Relaxed structures from a DFT study of these cases:
- a single Au adatom on bare monoclinic HfO2(-111)
- a 2-atom Au cluster on bare monoclinic HfO2(-111)
- a 3-atom Au cluster on bare monoclinic HfO2(-111)
- a 4-atom Au cluster on bare monoclinic HfO2(-111)
- a 5-atom Au cluster on bare monoclinic HfO2(-111)
- a 6-atom Au cluster on bare monoclinic HfO2(-111)

They can include metastable forms and reference structures, such as a clean host or a free molecule. Learned potentials proposed many of the starting structures, and made any amorphous part.

A slab (Au3Hf36O72, net moment 1 μB), relaxed in rev-vdW-DF2 with the first 36 atoms held:
111
Lattice="11.8704 0 0 -4.9449 11.0328 0 0 0 27.3" pbc="T T F"
O 7.924 3.174 2
O 2.319 6.852 2
O -3.286 10.529 2
O 10.59 0.416 2.448
O 4.985 4.093 2.448
O -0.62 7.771 2.448
O 4.385 0.5 2.553
O -1.22 4.177 2.553
O 5.045 7.855 2.553
O 8.164 0.628 2.949
Hf 9.442 2.306 2.904
O 2.559 4.306 2.949
Hf 3.837 5.984 2.904
O -3.046 7.983 2.949
Hf -1.768 9.662 2.904
O 1.771 1.988 3.136
O 8.036 5.665 3.136
O 2.431 9.343 3.136
Hf 3.79 2.556 3.16
Hf -1.815 6.234 3.16
Hf 4.451 9.911 3.16
Hf 6.25 0.095 3.445
Hf 0.579 0.316 3.425
Hf 0.645 3.772 3.445
Hf 6.844 3.994 3.425
Hf 6.91 7.45 3.445
Hf 1.239 7.671 3.425
O 5.826 2.098 3.943
O 0.221 5.776 3.943
O 6.486 9.454 3.943
O -0.571 2.208 4.154
O 5.695 5.886 4.154
O 0.09 9.564 4.154
O 8.513 3.06 4.492
O 2.908 6.738 4.492
O -2.697 10.416 4.492
O 3.729 2.886 5.145
O -1.877 6.577 5.146
O 4.394 10.252 5.137
O 6.634 0.186 5.506
O 1.036 3.853 5.513
O 7.303 7.532 5.513
O 6.493 3.941 5.744
O 0.228 0.263 5.755
O 0.882 7.619 5.75
Hf 5.478 2.018 6.046
Hf -0.127 5.706 6.044
Hf 6.159 9.376 6.059
O 4.201 0.429 6.23
O -1.395 4.103 6.207
O 4.876 7.78 6.222
Hf -0.284 2.242 6.301
Hf 5.977 5.92 6.294
Hf 0.38 9.608 6.306
Hf 8.532 3.529 6.502
Hf 2.924 7.213 6.512
Hf -2.689 10.859 6.542
O 9.645 1.675 6.604
O 4.03 5.344 6.577
O -1.557 9.025 6.606
Hf 8.368 0.071 6.758
Hf 2.768 3.755 6.767
Hf -2.844 7.454 6.788
O 1.763 1.82 7.096
O 8.022 5.512 7.085
O 2.419 9.191 7.065
O 7.216 1.919 7.309
O 1.609 5.594 7.308
O -3.989 9.268 7.33
O 5.144 10.23 7.643
O 4.533 2.897 7.672
O -1.094 6.545 7.676
O -0.246 2.747 8.331
O 5.974 6.328 8.336
O 0.426 10.13 8.323
O 8.834 3.579 8.638
O 3.245 7.232 8.64
O -2.402 10.919 8.714
O 8.043 0.002 8.872
O 2.427 3.674 8.862
O -3.193 7.35 8.876
Hf 1.444 1.74 9.346
Hf 7.708 5.434 9.331
Hf 7.612 2 9.373
Hf 2.002 5.668 9.372
Hf 2.055 9.145 9.402
O 0.155 0.122 9.537
Hf -3.591 9.338 9.534
Hf 5.107 10.561 9.623
Hf 4.484 3.244 9.65
O 6.506 3.806 9.694
Hf -1.127 6.886 9.655
O 0.897 7.453 9.652
O 6.286 8.798 9.711
O 5.724 1.488 9.915
Hf -1.223 3.473 9.908
O 0.108 5.128 9.917
Hf 5.018 7.154 9.893
Hf -0.527 10.831 9.952
O -1.546 8.894 10.089
O 9.476 1.626 10.279
O 3.307 1.721 10.328
O 3.863 5.281 10.294
O -2.342 5.313 10.364
O 3.911 9.013 10.392
O 1.015 9.962 10.848
O 0.33 2.623 10.876
O 6.597 6.265 10.865
Au 7.849 7.683 11.927
Au 1.037 1.126 12.228
Au -2.834 9.878 12.512

A slab (Au3Hf36O72, net moment 1 μB), relaxed in PBEsol with the first 36 atoms held:
111
Lattice="11.8704 0 0 -4.9449 11.0328 0 0 0 27.3" pbc="T T F"
O 7.924 3.174 2
O 2.319 6.852 2
O -3.286 10.529 2
O 10.59 0.416 2.448
O 4.985 4.093 2.448
O -0.62 7.771 2.448
O 4.385 0.5 2.553
O -1.22 4.177 2.553
O 5.045 7.855 2.553
O 8.164 0.628 2.949
Hf 9.442 2.306 2.904
O 2.559 4.306 2.949
Hf 3.837 5.984 2.904
O -3.046 7.983 2.949
Hf -1.768 9.662 2.904
O 1.771 1.988 3.136
O 8.036 5.665 3.136
O 2.431 9.343 3.136
Hf 3.79 2.556 3.16
Hf -1.815 6.234 3.16
Hf 4.451 9.911 3.16
Hf 6.25 0.095 3.445
Hf 0.579 0.316 3.425
Hf 0.645 3.772 3.445
Hf 6.844 3.994 3.425
Hf 6.91 7.45 3.445
Hf 1.239 7.671 3.425
O 5.826 2.098 3.943
O 0.221 5.776 3.943
O 6.486 9.454 3.943
O -0.571 2.208 4.154
O 5.695 5.886 4.154
O 0.09 9.564 4.154
O 8.513 3.06 4.492
O 2.908 6.738 4.492
O -2.697 10.416 4.492
O 3.733 2.893 5.131
O -1.872 6.571 5.122
O 4.396 10.245 5.133
O 6.638 0.18 5.498
O 1.029 3.845 5.498
O 7.29 7.541 5.492
O 0.234 0.267 5.726
O 6.492 3.939 5.73
O 0.886 7.621 5.732
Hf 5.481 2.022 6.024
Hf -0.11 5.696 6.031
Hf 6.137 9.372 6.027
O 4.212 0.427 6.185
O -1.387 4.1 6.21
O 4.868 7.785 6.202
Hf -0.291 2.239 6.276
Hf 5.983 5.926 6.277
Hf 0.381 9.598 6.277
Hf 8.531 3.535 6.492
Hf 2.917 7.201 6.513
Hf -2.671 10.887 6.484
O 9.636 1.67 6.559
O 4.049 5.351 6.576
O -1.565 9.035 6.587
Hf 8.373 0.077 6.748
Hf 2.768 3.784 6.749
Hf -2.843 7.438 6.729
O 8.021 5.515 7.037
O 1.759 1.835 7.064
O 2.426 9.187 7.053
O 7.223 1.916 7.281
O 1.623 5.596 7.262
O -3.989 9.282 7.272
O 4.511 2.876 7.633
O -1.129 6.56 7.598
O 5.192 10.257 7.641
O -0.282 2.643 8.309
O 6.023 6.443 8.279
O 0.427 10.121 8.277
O 8.853 3.56 8.608
O 3.218 7.233 8.645
O -2.395 10.944 8.612
O 8.047 0 8.839
O 2.414 3.675 8.827
O -3.179 7.367 8.825
Hf 1.469 1.748 9.268
Hf 7.62 1.995 9.33
Hf 7.655 5.473 9.34
Hf 2.083 9.111 9.343
Hf -3.601 9.37 9.324
Hf 2.022 5.676 9.421
O 0.812 7.483 9.453
Hf 4.487 3.212 9.598
O 6.508 3.779 9.592
Hf -1.163 6.897 9.56
Hf 5.142 10.586 9.609
O 0.237 0.146 9.694
O 0.031 5.137 9.659
Hf -1.241 3.5 9.829
O 6.368 8.847 9.838
O 5.729 1.465 9.891
Hf 5.063 7.146 9.884
Hf -0.506 10.811 9.876
O 4.026 5.208 10.071
O 9.495 1.621 10.233
O -1.737 8.973 10.197
O 3.278 1.659 10.301
O -2.348 5.348 10.309
O 3.953 9.059 10.309
O 0.397 2.687 10.816
O 6.602 6.285 10.774
O 0.985 9.903 10.778
Au 1.486 4.002 11.968
Au 2.167 6.712 11.997
Au 2.974 4.963 13.797

A slab (Au3Hf36O72, net moment 1 μB), relaxed in rev-vdW-DF2 with the first 36 atoms held:
111
Lattice="11.8704 0 0 -4.9449 11.0328 0 0 0 27.3" pbc="T T F"
O 7.924 3.174 2
O 2.319 6.852 2
O -3.286 10.529 2
O 10.59 0.416 2.448
O 4.985 4.093 2.448
O -0.62 7.771 2.448
O 4.385 0.5 2.553
O -1.22 4.177 2.553
O 5.045 7.855 2.553
O 8.164 0.628 2.949
Hf 9.442 2.306 2.904
O 2.559 4.306 2.949
Hf 3.837 5.984 2.904
O -3.046 7.983 2.949
Hf -1.768 9.662 2.904
O 1.771 1.988 3.136
O 8.036 5.665 3.136
O 2.431 9.343 3.136
Hf 3.79 2.556 3.16
Hf -1.815 6.234 3.16
Hf 4.451 9.911 3.16
Hf 6.25 0.095 3.445
Hf 0.579 0.316 3.425
Hf 0.645 3.772 3.445
Hf 6.844 3.994 3.425
Hf 6.91 7.45 3.445
Hf 1.239 7.671 3.425
O 5.826 2.098 3.943
O 0.221 5.776 3.943
O 6.486 9.454 3.943
O -0.571 2.208 4.154
O 5.695 5.886 4.154
O 0.09 9.564 4.154
O 8.513 3.06 4.492
O 2.908 6.738 4.492
O -2.697 10.416 4.492
O 3.729 2.898 5.147
O -1.874 6.573 5.137
O 4.393 10.249 5.147
O 6.642 0.183 5.512
O 1.037 3.849 5.513
O 7.294 7.543 5.506
O 0.23 0.264 5.747
O 6.488 3.937 5.751
O 0.883 7.619 5.753
Hf 5.481 2.025 6.047
Hf 6.138 9.376 6.048
Hf -0.11 5.699 6.053
O 4.208 0.427 6.2
O -1.388 4.099 6.228
O 4.864 7.785 6.221
Hf -0.29 2.241 6.298
Hf 5.983 5.927 6.301
Hf 0.38 9.6 6.301
Hf 8.528 3.531 6.514
Hf 2.916 7.198 6.535
Hf -2.675 10.882 6.505
O 9.636 1.666 6.582
O 4.048 5.346 6.604
O -1.566 9.029 6.61
Hf 8.371 0.071 6.775
Hf 2.767 3.773 6.783
Hf -2.846 7.427 6.758
O 1.756 1.833 7.09
O 8.021 5.511 7.064
O 2.424 9.187 7.076
O 7.215 1.913 7.32
O 1.615 5.592 7.311
O -3.997 9.275 7.312
O -1.129 6.543 7.641
O 4.512 2.86 7.681
O 5.195 10.249 7.685
O 6.028 6.446 8.318
O 0.418 10.124 8.319
O -0.291 2.634 8.353
O 8.854 3.558 8.644
O -2.392 10.939 8.645
O 3.218 7.241 8.682
O 2.409 3.667 8.875
O -3.177 7.358 8.87
O 3.101 11.029 8.88
Hf 1.461 1.743 9.322
Hf 7.614 1.992 9.383
Hf 7.656 5.47 9.399
Hf 2.081 9.116 9.39
Hf -3.602 9.364 9.376
Hf 2.018 5.675 9.471
O 0.807 7.486 9.49
O 6.502 3.779 9.646
Hf -1.164 6.89 9.618
Hf 4.48 3.207 9.662
O 0.031 5.127 9.728
Hf 5.135 10.581 9.669
O 0.235 0.14 9.754
Hf -1.246 3.489 9.894
Hf 5.062 7.144 9.936
O 6.367 8.838 9.89
Hf -0.515 10.805 9.939
O 5.727 1.458 9.958
O 4.028 5.215 10.111
O 9.482 1.617 10.308
O -1.744 8.966 10.274
O 3.266 1.644 10.374
O -2.354 5.337 10.393
O 3.945 9.055 10.382
O 6.603 6.28 10.844
O 0.987 9.894 10.845
O 0.382 2.662 10.887
Au 1.612 3.912 12.016
Au 2.122 6.71 12.099
Au 3.518 4.859 13.458

A slab (Au4Hf36O72), relaxed in r2SCAN+rVV10 with the first 36 atoms held:
112
Lattice="11.8704 0 0 -4.9449 11.0328 0 0 0 27.3" pbc="T T F"
O 7.924 3.174 2
O 2.319 6.852 2
O -3.286 10.529 2
O 10.59 0.416 2.448
O 4.985 4.093 2.448
O -0.62 7.771 2.448
O 4.385 0.5 2.553
O -1.22 4.177 2.553
O 5.045 7.855 2.553
O 8.164 0.628 2.949
Hf 9.442 2.306 2.904
O 2.559 4.306 2.949
Hf 3.837 5.984 2.904
O -3.046 7.983 2.949
Hf -1.768 9.662 2.904
O 1.771 1.988 3.136
O 8.036 5.665 3.136
O 2.431 9.343 3.136
Hf 3.79 2.556 3.16
Hf -1.815 6.234 3.16
Hf 4.451 9.911 3.16
Hf 6.25 0.095 3.445
Hf 0.579 0.316 3.425
Hf 0.645 3.772 3.445
Hf 6.844 3.994 3.425
Hf 6.91 7.45 3.445
Hf 1.239 7.671 3.425
O 5.826 2.098 3.943
O 0.221 5.776 3.943
O 6.486 9.454 3.943
O -0.571 2.208 4.154
O 5.695 5.886 4.154
O 0.09 9.564 4.154
O 8.513 3.06 4.492
O 2.908 6.738 4.492
O -2.697 10.416 4.492
O 3.73 2.906 5.136
O -1.86 6.575 5.126
O 4.399 10.247 5.129
O 6.632 0.183 5.496
O 1.038 3.856 5.507
O 7.294 7.537 5.495
O 0.235 0.268 5.733
O 6.49 3.941 5.731
O 0.886 7.614 5.741
Hf 5.473 2.034 6.028
Hf -0.098 5.702 6.047
Hf 6.141 9.376 6.033
O 4.211 0.428 6.181
O -1.382 4.102 6.192
O 4.875 7.785 6.209
Hf -0.291 2.244 6.272
Hf 5.978 5.923 6.279
Hf 0.374 9.596 6.272
Hf 8.54 3.539 6.485
Hf 2.926 7.198 6.523
Hf -2.666 10.885 6.485
O 9.64 1.672 6.566
O 4.043 5.352 6.58
O -1.566 9.027 6.591
Hf 8.369 0.082 6.729
Hf -2.838 7.423 6.729
Hf 2.76 3.788 6.777
O 8.03 5.512 7.029
O 2.417 9.193 7.037
O 1.765 1.837 7.062
O 7.219 1.929 7.269
O 1.627 5.605 7.314
O -3.989 9.276 7.272
O 4.499 2.877 7.644
O -1.131 6.523 7.626
O 5.177 10.25 7.637
O -0.255 2.706 8.29
O 6.028 6.397 8.284
O 0.415 10.129 8.271
O 8.851 3.565 8.604
O -2.392 10.934 8.613
O 3.249 7.277 8.656
O 8.041 0.012 8.809
O -3.175 7.36 8.825
O 2.403 3.688 8.875
Hf 1.472 1.75 9.261
Hf 7.607 2 9.322
Hf 7.68 5.457 9.325
Hf 2.058 9.144 9.304
Hf -3.613 9.353 9.322
O 0.817 7.494 9.412
Hf 2.043 5.722 9.492
O 0.233 0.127 9.621
Hf 4.484 3.212 9.611
O 6.511 3.777 9.599
Hf -1.141 6.904 9.587
Hf 5.144 10.629 9.6
Hf -1.231 3.508 9.828
O 0.085 5.142 9.807
O 6.34 8.847 9.836
O 5.718 1.458 9.872
Hf 5.106 7.125 9.911
Hf -0.526 10.819 9.879
O 4.035 5.194 10.072
O 9.48 1.624 10.219
O -1.744 8.965 10.206
O 3.263 1.66 10.32
O -2.334 5.343 10.303
O 3.918 9.185 10.391
O 0.3 2.533 10.767
O 6.645 6.277 10.777
O 0.979 9.923 10.768
Au 2.957 7.69 11.738
Au 0.847 3.195 12.596
Au 1.976 5.598 12.656
Au 1.541 4.087 14.837

A slab (Au4Hf36O72), relaxed in r2SCAN+rVV10 with the first 36 atoms held:
112
Lattice="11.8704 0 0 -4.9449 11.0328 0 0 0 27.3" pbc="T T F"
O 7.924 3.174 2
O 2.319 6.852 2
O -3.286 10.529 2
O 10.59 0.416 2.448
O 4.985 4.093 2.448
O -0.62 7.771 2.448
O 4.385 0.5 2.553
O -1.22 4.177 2.553
O 5.045 7.855 2.553
O 8.164 0.628 2.949
Hf 9.442 2.306 2.904
O 2.559 4.306 2.949
Hf 3.837 5.984 2.904
O -3.046 7.983 2.949
Hf -1.768 9.662 2.904
O 1.771 1.988 3.136
O 8.036 5.665 3.136
O 2.431 9.343 3.136
Hf 3.79 2.556 3.16
Hf -1.815 6.234 3.16
Hf 4.451 9.911 3.16
Hf 6.25 0.095 3.445
Hf 0.579 0.316 3.425
Hf 0.645 3.772 3.445
Hf 6.844 3.994 3.425
Hf 6.91 7.45 3.445
Hf 1.239 7.671 3.425
O 5.826 2.098 3.943
O 0.221 5.776 3.943
O 6.486 9.454 3.943
O -0.571 2.208 4.154
O 5.695 5.886 4.154
O 0.09 9.564 4.154
O 8.513 3.06 4.492
O 2.908 6.738 4.492
O -2.697 10.416 4.492
O 3.745 2.91 5.12
O -1.861 6.59 5.126
O 4.395 10.268 5.14
O 6.649 0.174 5.505
O 1.03 3.861 5.49
O 7.298 7.543 5.497
O 0.223 0.269 5.734
O 6.492 3.942 5.74
O 0.896 7.63 5.731
Hf 5.503 2.019 6.041
Hf -0.123 5.701 6.029
Hf 6.132 9.392 6.044
O 4.216 0.425 6.162
O -1.401 4.117 6.176
O 4.865 7.786 6.159
Hf -0.283 2.255 6.277
Hf 5.981 5.923 6.273
Hf 0.371 9.608 6.27
Hf 8.53 3.526 6.505
Hf 2.938 7.213 6.481
Hf -2.672 10.905 6.491
O 9.66 1.684 6.598
O 4.054 5.347 6.611
O -1.562 9.037 6.582
Hf 2.765 3.748 6.724
Hf -2.835 7.454 6.726
Hf 8.387 0.106 6.779
O 1.757 1.841 7.033
O 8.043 5.524 7.026
O 2.42 9.196 7.072
O 7.239 1.916 7.287
O 1.617 5.601 7.266
O -3.987 9.29 7.276
O 4.441 2.801 7.613
O -1.08 6.573 7.634
O 5.165 10.219 7.675
O -0.196 2.842 8.26
O 6.075 6.537 8.254
O 0.406 10.11 8.291
O 8.838 3.623 8.643
O 3.237 7.246 8.585
O -2.35 10.935 8.605
O 2.452 3.703 8.83
O -3.161 7.38 8.817
O 8.013 0.029 8.871
O 6.398 3.857 9.169
Hf 7.736 5.453 9.247
Hf 1.412 1.812 9.335
Hf 2.018 5.691 9.313
Hf 2.118 9.126 9.252
Hf -3.596 9.369 9.328
Hf 7.629 2.054 9.426
O 0.242 0.125 9.569
Hf 4.477 3.253 9.565
Hf -1.111 6.949 9.596
O 0.906 7.517 9.587
Hf 5.152 10.601 9.682
O 5.694 1.517 9.844
Hf 5.079 7.159 9.835
Hf -0.567 10.887 9.842
O 9.663 1.609 9.946
Hf -1.165 3.516 9.867
O 0.138 5.208 9.88
O 6.413 8.827 9.951
O 3.9 5.313 10.198
O -1.715 8.999 10.219
O 3.946 8.954 10.232
O 3.268 1.682 10.303
O -2.284 5.429 10.266
O 0.348 2.616 10.769
O 6.583 6.206 10.792
O 0.978 9.954 10.814
Au 7.156 4.413 11.855
Au 2.537 10.702 11.956
Au 8.254 2.226 12.339
Au 9.883 0.101 12.724

A slab (Au4Hf36O72), relaxed in r2SCAN+rVV10 with the first 36 atoms held:
112
Lattice="11.8704 0 0 -4.9449 11.0328 0 0 0 27.3" pbc="T T F"
O 7.924 3.174 2
O 2.319 6.852 2
O -3.286 10.529 2
O 10.59 0.416 2.448
O 4.985 4.093 2.448
O -0.62 7.771 2.448
O 4.385 0.5 2.553
O -1.22 4.177 2.553
O 5.045 7.855 2.553
O 8.164 0.628 2.949
Hf 9.442 2.306 2.904
O 2.559 4.306 2.949
Hf 3.837 5.984 2.904
O -3.046 7.983 2.949
Hf -1.768 9.662 2.904
O 1.771 1.988 3.136
O 8.036 5.665 3.136
O 2.431 9.343 3.136
Hf 3.79 2.556 3.16
Hf -1.815 6.234 3.16
Hf 4.451 9.911 3.16
Hf 6.25 0.095 3.445
Hf 0.579 0.316 3.425
Hf 0.645 3.772 3.445
Hf 6.844 3.994 3.425
Hf 6.91 7.45 3.445
Hf 1.239 7.671 3.425
O 5.826 2.098 3.943
O 0.221 5.776 3.943
O 6.486 9.454 3.943
O -0.571 2.208 4.154
O 5.695 5.886 4.154
O 0.09 9.564 4.154
O 8.513 3.06 4.492
O 2.908 6.738 4.492
O -2.697 10.416 4.492
O 3.731 2.879 5.133
O -1.872 6.575 5.132
O 4.393 10.245 5.122
O 6.63 0.184 5.493
O 1.033 3.847 5.502
O 7.297 7.522 5.499
O 0.231 0.27 5.729
O 6.495 3.942 5.728
O 0.889 7.62 5.734
Hf 5.48 2.017 6.033
Hf -0.125 5.708 6.03
Hf 6.163 9.379 6.044
O 4.211 0.429 6.222
O -1.388 4.108 6.2
O 4.887 7.783 6.233
Hf -0.291 2.237 6.275
Hf 5.978 5.913 6.275
Hf 0.382 9.601 6.281
Hf 8.538 3.539 6.483
O 4.026 5.344 6.543
Hf 2.934 7.216 6.493
Hf -2.68 10.858 6.513
O 9.636 1.688 6.565
O -1.55 9.025 6.578
Hf 8.37 0.083 6.728
Hf 2.771 3.76 6.739
Hf -2.844 7.46 6.759
O 2.431 9.192 7.039
O 1.762 1.815 7.073
O 8.03 5.516 7.057
O 7.221 1.927 7.279
O 1.616 5.597 7.275
O -3.974 9.278 7.268
O 4.534 2.909 7.64
O -1.091 6.56 7.639
O 5.163 10.296 7.591
O -0.257 2.709 8.299
O 5.965 6.263 8.304
O 0.437 10.111 8.283
O 8.829 3.582 8.61
O 3.241 7.229 8.612
O -2.416 10.909 8.67
O 8.049 0.003 8.832
O 2.421 3.667 8.823
O -3.192 7.35 8.835
Hf 1.449 1.721 9.276
Hf 7.61 2 9.335
Hf 7.706 5.434 9.297
Hf 2.002 5.662 9.329
Hf 2.071 9.139 9.351
O 6.259 8.778 9.489
Hf -3.598 9.34 9.493
O 0.176 0.112 9.6
Hf 4.486 3.233 9.609
Hf -1.121 6.896 9.604
O 0.905 7.45 9.611
Hf 5.119 10.554 9.567
O 6.512 3.798 9.679
O 5.717 1.48 9.847
O 0.104 5.123 9.849
Hf 5.03 7.156 9.827
Hf -1.228 3.475 9.852
Hf -0.516 10.809 9.89
O -1.553 8.897 10.049
O 9.477 1.638 10.22
O 3.865 5.267 10.229
O 3.299 1.695 10.256
O -2.335 5.329 10.312
O 3.932 9.021 10.335
O 0.331 2.601 10.798
O 6.61 6.301 10.808
O 1.025 9.961 10.781
Au 7.672 7.914 11.794
Au 1.29 1.78 12.424
Au -3.227 10.121 12.487
Au 2.815 0.833 14.188

A slab (Au4Hf36O72), relaxed in r2SCAN+rVV10 with the first 36 atoms held:
112
Lattice="11.8704 0 0 -4.9449 11.0328 0 0 0 27.3" pbc="T T F"
O 7.924 3.174 2
O 2.319 6.852 2
O -3.286 10.529 2
O 10.59 0.416 2.448
O 4.985 4.093 2.448
O -0.62 7.771 2.448
O 4.385 0.5 2.553
O -1.22 4.177 2.553
O 5.045 7.855 2.553
O 8.164 0.628 2.949
Hf 9.442 2.306 2.904
O 2.559 4.306 2.949
Hf 3.837 5.984 2.904
O -3.046 7.983 2.949
Hf -1.768 9.662 2.904
O 1.771 1.988 3.136
O 8.036 5.665 3.136
O 2.431 9.343 3.136
Hf 3.79 2.556 3.16
Hf -1.815 6.234 3.16
Hf 4.451 9.911 3.16
Hf 6.25 0.095 3.445
Hf 0.579 0.316 3.425
Hf 0.645 3.772 3.445
Hf 6.844 3.994 3.425
Hf 6.91 7.45 3.445
Hf 1.239 7.671 3.425
O 5.826 2.098 3.943
O 0.221 5.776 3.943
O 6.486 9.454 3.943
O -0.571 2.208 4.154
O 5.695 5.886 4.154
O 0.09 9.564 4.154
O 8.513 3.06 4.492
O 2.908 6.738 4.492
O -2.697 10.416 4.492
O 3.73 2.877 5.126
O -1.874 6.552 5.134
O 4.392 10.247 5.132
O 6.634 0.168 5.502
O 1.022 3.856 5.495
O 7.294 7.53 5.5
O 0.23 0.264 5.733
O 6.492 3.941 5.727
O 0.889 7.617 5.729
Hf 5.5 2.024 6.045
Hf -0.125 5.698 6.035
Hf 6.14 9.383 6.03
O -1.389 4.106 6.245
O 4.88 7.784 6.212
O 4.231 0.423 6.254
Hf -0.284 2.242 6.284
Hf 5.978 5.913 6.276
Hf 0.371 9.586 6.281
Hf 8.525 3.515 6.512
Hf 2.934 7.213 6.488
O -1.585 9.021 6.542
Hf -2.67 10.88 6.485
O 9.652 1.672 6.572
O 4.025 5.363 6.554
Hf 2.767 3.762 6.729
Hf -2.843 7.423 6.744
Hf 8.367 0.097 6.756
O 1.777 1.826 7.046
O 8.023 5.5 7.055
O 2.42 9.191 7.059
O 7.237 1.924 7.277
O 1.614 5.598 7.277
O -3.989 9.276 7.278
O 4.512 2.955 7.597
O -1.072 6.595 7.643
O 5.176 10.244 7.634
O -0.214 2.706 8.296
O 5.985 6.35 8.296
O 0.346 9.896 8.319
O 3.19 7.252 8.617
O -2.388 10.925 8.621
O 8.795 3.556 8.668
O 2.432 3.665 8.828
O -3.188 7.345 8.826
O 3.06 11.004 8.83
Hf 1.43 1.747 9.312
Hf 1.995 5.673 9.333
Hf 2.097 9.093 9.313
Hf -3.612 9.337 9.332
Hf 7.652 5.434 9.36
O 5.59 1.407 9.474
Hf 7.606 1.969 9.459
Hf 4.457 3.197 9.575
Hf -1.14 6.902 9.616
Hf 5.132 10.557 9.6
O 0.244 0.093 9.656
O 6.455 3.75 9.669
Hf -1.25 3.492 9.833
O 0.077 5.127 9.774
O 0.896 7.456 9.75
O 6.358 8.798 9.819
Hf -0.571 10.823 9.833
Hf 5.066 7.123 9.887
O 9.655 1.537 10.001
O 3.853 5.285 10.218
O -1.749 8.949 10.233
O 3.268 1.664 10.339
O -2.336 5.379 10.29
O 3.924 9.006 10.326
O 0.398 2.603 10.811
O 6.584 6.266 10.789
O 1.014 10.022 10.821
Au 7.04 0.612 11.804
Au -0.655 3.135 12.517
Au 8.46 2.516 12.627
Au 9.73 4.173 14.261

A slab (Au4Hf36O72), relaxed in r2SCAN+rVV10 with the first 36 atoms held:
112
Lattice="11.8704 0 0 -4.9449 11.0328 0 0 0 27.3" pbc="T T F"
O 7.924 3.174 2
O 2.319 6.852 2
O -3.286 10.529 2
O 10.59 0.416 2.448
O 4.985 4.093 2.448
O -0.62 7.771 2.448
O 4.385 0.5 2.553
O -1.22 4.177 2.553
O 5.045 7.855 2.553
O 8.164 0.628 2.949
Hf 9.442 2.306 2.904
O 2.559 4.306 2.949
Hf 3.837 5.984 2.904
O -3.046 7.983 2.949
Hf -1.768 9.662 2.904
O 1.771 1.988 3.136
O 8.036 5.665 3.136
O 2.431 9.343 3.136
Hf 3.79 2.556 3.16
Hf -1.815 6.234 3.16
Hf 4.451 9.911 3.16
Hf 6.25 0.095 3.445
Hf 0.579 0.316 3.425
Hf 0.645 3.772 3.445
Hf 6.844 3.994 3.425
Hf 6.91 7.45 3.445
Hf 1.239 7.671 3.425
O 5.826 2.098 3.943
O 0.221 5.776 3.943
O 6.486 9.454 3.943
O -0.571 2.208 4.154
O 5.695 5.886 4.154
O 0.09 9.564 4.154
O 8.513 3.06 4.492
O 2.908 6.738 4.492
O -2.697 10.416 4.492
O 3.733 2.88 5.133
O -1.859 6.589 5.122
O 4.382 10.253 5.138
O 6.65 0.178 5.507
O 1.029 3.849 5.496
O 7.293 7.531 5.495
O 0.226 0.271 5.731
O 6.488 3.932 5.739
O 0.908 7.638 5.744
Hf 5.497 2.01 6.044
Hf -0.121 5.7 6.024
Hf 6.143 9.389 6.039
O 4.21 0.432 6.186
O -1.393 4.115 6.185
O 4.881 7.774 6.216
Hf -0.297 2.244 6.288
Hf 5.968 5.91 6.262
Hf 0.391 9.616 6.28
Hf 8.53 3.522 6.482
O 4.019 5.333 6.535
Hf 2.936 7.217 6.497
Hf -2.678 10.896 6.507
O 9.633 1.681 6.553
O -1.537 9.036 6.596
Hf 2.762 3.745 6.73
Hf -2.832 7.464 6.715
Hf 8.396 0.092 6.806
O 8.035 5.525 7.025
O 1.731 1.836 7.074
O 2.439 9.21 7.123
O 7.213 1.911 7.315
O 1.597 5.584 7.273
O -3.964 9.283 7.26
O -1.086 6.559 7.628
O 5.163 10.236 7.616
O 4.49 2.862 7.652
O -0.341 2.709 8.315
O 5.969 6.247 8.289
O 0.464 10.203 8.279
O 8.825 3.605 8.573
O 3.258 7.149 8.575
O -2.373 10.902 8.629
O 2.396 3.681 8.834
O -3.176 7.359 8.791
O 8.211 0.116 9.004
Hf 7.731 5.422 9.23
Hf 1.336 1.776 9.347
Hf 1.985 5.67 9.317
Hf 7.549 2.102 9.444
Hf 2.057 9.179 9.373
Hf -3.568 9.332 9.37
O 0.213 0.047 9.527
O 0.909 7.506 9.546
O 6.322 8.646 9.511
Hf 4.414 3.223 9.615
O 6.427 3.857 9.58
Hf -1.123 6.951 9.581
Hf 5.205 10.306 9.669
Hf 4.997 7.037 9.832
O 5.662 1.529 9.919
Hf -1.239 3.587 9.92
O 0.096 5.211 9.916
Hf -0.544 10.866 9.86
O -1.613 8.943 10.105
O 3.216 1.684 10.311
O 3.844 5.254 10.263
O -2.343 5.438 10.289
O 3.91 8.836 10.313
O 9.01 2.493 10.794
O 0.26 2.601 10.775
O 6.645 6.256 10.807
O 0.979 9.981 10.781
Au 9.894 0.862 11.823
Au 7.712 7.685 11.865
Au 6.614 10.133 12.458
Au -2.731 9.442 12.989
